Relaxed structures: Pm-3m TiRu(110) on C2/m SrBi2O4(100)

6 cells of TiRu(110) on 3 of SrBi2O4(100), with [1-1-2] along [011]; the film is strained by +0.1% and −1.5% in the plane and +0.8% along its normal. The learned potential PET-MAD placed the film on the substrate, for up to three pairs of terminations. DFT then relaxed up to 6 Å on each side of the interface, with the rest of the substrate held and the rest of the film rigid, and the same atoms of each slab alone.

The interface (24 Bi, 48 O, 36 Ru, 12 Sr and 36 Ti atoms), relaxed in r2SCAN+rVV10:
156
Lattice="4.3374 6.0357 0 -8.6748 6.0357 0 0 0 43.2" pbc="T T F"
Bi -2.168 3.102 6.776
Bi 2.169 3.102 6.776
Bi -2.168 9.137 6.776
O -4.334 3.734 7.074
O 0.003 3.734 7.074
O -6.504 5.21 7.12
O -2.167 5.21 7.12
O 2.171 5.21 7.12
O -4.334 9.77 7.074
Bi -4.338 5.894 7.202
Bi -0.001 5.894 7.202
Bi -4.338 11.93 7.202
O -2.166 2.382 8.671
O -6.504 8.418 8.671
O -2.166 8.418 8.671
O -4.337 5.843 9.215
O 0.001 5.843 9.215
O -4.337 11.879 9.215
Sr -4.336 3.428 9.835
Sr 0.001 3.428 9.835
Sr -4.336 9.464 9.835
Sr -6.505 6.593 10.356
Sr -2.167 6.593 10.356
Sr 2.17 6.593 10.356
O -2.169 4.189 10.984
O 2.169 4.189 10.984
O -2.169 10.224 10.984
O 0 1.597 11.524
O -4.337 7.633 11.524
O 0 7.633 11.524
Bi -2.169 4.112 12.999
Bi 2.169 4.112 12.999
Bi -2.169 10.148 12.999
O -4.337 4.797 13.146
O 0 4.797 13.146
O -4.337 10.832 13.146
O -6.506 6.28 13.152
O -2.169 6.28 13.152
O 2.169 6.28 13.152
Bi 0 0.891 13.438
Bi -4.337 6.927 13.438
Bi 0 6.927 13.438
Bi -4.337 3.786 16.327
Bi 0 3.786 16.327
Bi -4.337 9.822 16.327
O -2.169 4.433 16.614
O 2.169 4.433 16.614
O -4.337 5.916 16.62
O 0 5.916 16.62
O -2.169 10.468 16.614
O -4.337 11.951 16.62
Bi -6.506 6.6 16.766
Bi -2.169 6.6 16.766
Bi 2.169 6.6 16.766
O -4.337 3.08 18.241
O 0 3.08 18.241
O -4.337 9.115 18.241
O 2.117 6.542 18.776
O -6.482 6.553 18.783
O -2.162 6.652 18.799
Sr -2.12 4.162 19.294
Sr -2.207 10.19 19.331
Sr 2.067 4.109 19.395
Sr -0.043 1.073 19.874
Sr -4.345 7.114 19.951
Sr 0.056 7.369 19.996
O -0.059 5.078 20.532
O -4.192 4.682 20.555
O -4.58 10.808 20.607
O -1.597 2.591 21.066
O 1.336 2.641 21.282
O -2.245 9.21 21.551
O -6.486 5.831 21.901
Bi -0.314 3.825 22.149
O -4.617 8.133 22.161
Bi -3.899 10.199 22.444
Bi -4.877 4.228 22.454
O -0.211 7.876 22.483
Bi -6.453 7.644 22.968
Bi -2.022 6.617 23.285
Bi 1.676 7.384 23.35
O -2.487 3.553 23.605
O 2.028 4.478 24.571
O 0.157 0.548 24.668
Ti -2.521 3.676 25.446
Ti 0.425 4.702 25.647
Ti 3.179 5.608 25.621
Ti -3.986 7.625 25.728
Ti -1.054 8.657 25.743
Ru -4.749 5.145 25.843
Ti -6.894 6.626 25.776
Ru -0.389 2.216 25.945
Ru -1.745 6.2 25.854
Ru -6.091 9.014 25.949
Ru -3.227 10.043 25.902
Ru 1.089 7.224 25.974
Ti -1.795 1.675 27.923
Ti 1.067 2.655 27.915
Ti -6.153 4.631 27.918
Ti -3.272 5.603 27.892
Ti -4.723 9.685 27.913
Ru -3.999 3.145 27.99
Ru -1.097 4.186 27.97
Ru 1.796 5.162 27.971
Ru -8.322 6.146 27.982
Ti -0.377 6.652 27.976
Ru -5.42 7.128 27.995
Ru -2.541 8.146 27.968
Ru -0.373 2.133 30.144
Ti -2.543 3.65 30.109
Ti 0.343 4.646 30.114
Ru -4.711 5.149 30.15
Ti 3.235 5.656 30.117
Ru -1.826 6.161 30.146
Ti -6.876 6.659 30.116
Ti -3.99 7.659 30.102
Ti -1.095 8.68 30.119
Ru -6.158 9.174 30.142
Ru -3.267 10.177 30.138
Ru 1.072 7.166 30.151
Ti -1.822 1.631 32.307
Ti 1.07 2.637 32.307
Ru -3.988 3.14 32.283
Ru -1.096 4.146 32.283
Ti -6.159 4.649 32.307
Ru 1.796 5.152 32.283
Ti -3.268 5.654 32.307
Ru -8.325 6.158 32.283
Ti -0.376 6.66 32.307
Ru -5.433 7.164 32.283
Ru -2.542 8.17 32.283
Ti -4.714 9.678 32.307
Ru -0.371 2.134 34.462
Ti -2.536 3.646 34.529
Ti 0.355 4.652 34.529
Ru -4.708 5.152 34.462
Ti 3.247 5.658 34.529
Ru -1.817 6.158 34.462
Ti -6.874 6.664 34.529
Ru 1.075 7.164 34.462
Ti -3.982 7.67 34.529
Ti -1.09 8.675 34.529
Ru -6.154 9.175 34.462
Ru -3.263 10.181 34.462
Ru -3.981 3.14 36.51
Ru -1.09 4.146 36.51
Ru 1.802 5.152 36.51
Ru -8.319 6.158 36.51
Ru -5.427 7.164 36.51
Ru -2.536 8.17 36.51
Ti -1.814 1.633 36.681
Ti 1.078 2.639 36.681
Ti -6.152 4.651 36.681
Ti -3.26 5.657 36.681
Ti -0.368 6.663 36.681
Ti -4.706 9.681 36.681

The strained slab of Pm-3m TiRu(110) alone (36 Ru and 36 Ti atoms), relaxed in r2SCAN+rVV10:
72
Lattice="4.3374 6.0357 0 -8.6748 6.0357 0 0 0 24" pbc="T T F"
Ti -2.605 3.765 6.521
Ti 0.288 4.771 6.521
Ti 3.179 5.777 6.521
Ti -6.942 6.783 6.521
Ti -4.05 7.788 6.521
Ti -1.158 8.794 6.52
Ru -0.435 2.256 6.713
Ru -4.772 5.274 6.713
Ru -1.882 6.281 6.713
Ru 1.01 7.287 6.713
Ru -6.219 9.299 6.713
Ru -3.327 10.304 6.713
Ti -1.882 1.753 8.705
Ti 1.009 2.759 8.705
Ti -6.22 4.771 8.705
Ti -3.328 5.777 8.706
Ti -0.436 6.783 8.706
Ti -4.774 9.801 8.705
Ru -4.05 3.262 8.761
Ru -1.159 4.268 8.76
Ru 1.733 5.274 8.761
Ru -8.388 6.28 8.761
Ru -5.496 7.286 8.76
Ru -2.605 8.292 8.761
Ru -0.436 2.256 10.923
Ti -2.605 3.765 10.904
Ti 0.287 4.771 10.904
Ru -4.774 5.274 10.923
Ti 3.178 5.777 10.904
Ru -1.882 6.28 10.923
Ti -6.942 6.783 10.904
Ru 1.01 7.286 10.923
Ti -4.051 7.789 10.904
Ti -1.159 8.795 10.904
Ru -6.219 9.298 10.923
Ru -3.328 10.303 10.923
Ti -1.884 1.753 13.09
Ti 1.007 2.759 13.09
Ru -4.05 3.262 13.066
Ru -1.158 4.268 13.066
Ti -6.222 4.771 13.09
Ru 1.733 5.274 13.066
Ti -3.33 5.777 13.09
Ru -8.387 6.28 13.066
Ti -0.439 6.782 13.09
Ru -5.496 7.286 13.066
Ru -2.604 8.292 13.066
Ti -4.776 9.8 13.09
Ru -0.433 2.256 15.245
Ru -4.771 5.274 15.245
Ru -1.879 6.28 15.245
Ru 1.013 7.286 15.245
Ru -6.216 9.297 15.245
Ru -3.325 10.303 15.245
Ti -2.598 3.768 15.312
Ti 0.293 4.774 15.312
Ti 3.185 5.78 15.312
Ti -6.936 6.786 15.312
Ti -4.044 7.792 15.312
Ti -1.153 8.797 15.312
Ru -4.044 3.262 17.294
Ru -1.152 4.268 17.294
Ru 1.74 5.274 17.294
Ru -8.381 6.28 17.294
Ru -5.49 7.286 17.294
Ru -2.598 8.292 17.294
Ti -1.876 1.755 17.464
Ti 1.015 2.761 17.464
Ti -6.214 4.773 17.464
Ti -3.322 5.779 17.464
Ti -0.431 6.785 17.464
Ti -4.768 9.803 17.464
